Relaxed structures from a DFT study of gaseous SiEt4; name: tetraethylsilane

They can include metastable forms and fragments. An ion may have rearranged or come apart. Learned potentials proposed many of the starting structures.

The neutral form of SiEt4 (8 C, 20 H and 1 Si atoms, singlet), relaxed in ωB97X-D3(BJ):
29
pbc="F F F"
Si 0.001 0.001 0
C 0.641 1.479 2.375
C 1.04 0.251 1.548
H -0.405 1.41 2.715
H 0.728 2.406 1.785
H 1.27 1.601 3.272
H 0.97 -0.663 2.164
H 2.1 0.322 1.246
C -2.103 -1.333 1.422
C -1.813 -0.171 0.466
H -1.55 -1.222 2.37
H -3.174 -1.409 1.675
H -1.801 -2.299 0.984
H -2.401 -0.283 -0.462
H -2.148 0.783 0.912
C 1.616 1.724 -1.63
C 0.182 1.482 -1.145
H 2.003 0.855 -2.187
H 1.69 2.599 -2.296
H 2.302 1.897 -0.785
H -0.2 2.375 -0.62
H -0.493 1.337 -2.008
C -0.156 -1.872 -2.167
C 0.595 -1.558 -0.868
H -1.235 -2.008 -1.985
H -0.053 -1.054 -2.898
H 0.212 -2.792 -2.651
H 0.507 -2.403 -0.162
H 1.676 -1.453 -1.068

The cation of SiEt4 (8 C, 20 H and 1 Si atoms, charge +1, doublet), relaxed in ωB97X-D3(BJ):
29
pbc="F F F"
Si -0.099 0.219 0.098
C 0.646 1.528 2.402
C 1.025 0.289 1.561
H -0.393 1.474 2.765
H 0.758 2.462 1.829
H 1.298 1.606 3.284
H 0.928 -0.63 2.162
H 2.075 0.35 1.233
C -2.106 -1.408 1.364
C -1.865 -0.217 0.43
H -1.574 -1.292 2.321
H -3.176 -1.514 1.595
H -1.78 -2.357 0.909
H -2.401 -0.328 -0.527
H -2.272 0.711 0.88
C 1.629 1.688 -1.674
C 0.178 1.482 -1.224
H 2.024 0.804 -2.2
H 1.707 2.536 -2.369
H 2.296 1.9 -0.823
H -0.216 2.413 -0.768
H -0.491 1.275 -2.074
C -0.115 -1.89 -2.095
C 0.649 -1.61 -0.857
H -1.179 -2.096 -1.909
H 0.002 -1.109 -2.861
H 0.314 -2.82 -2.528
H 0.464 -2.24 0.026
H 1.676 -1.228 -0.949
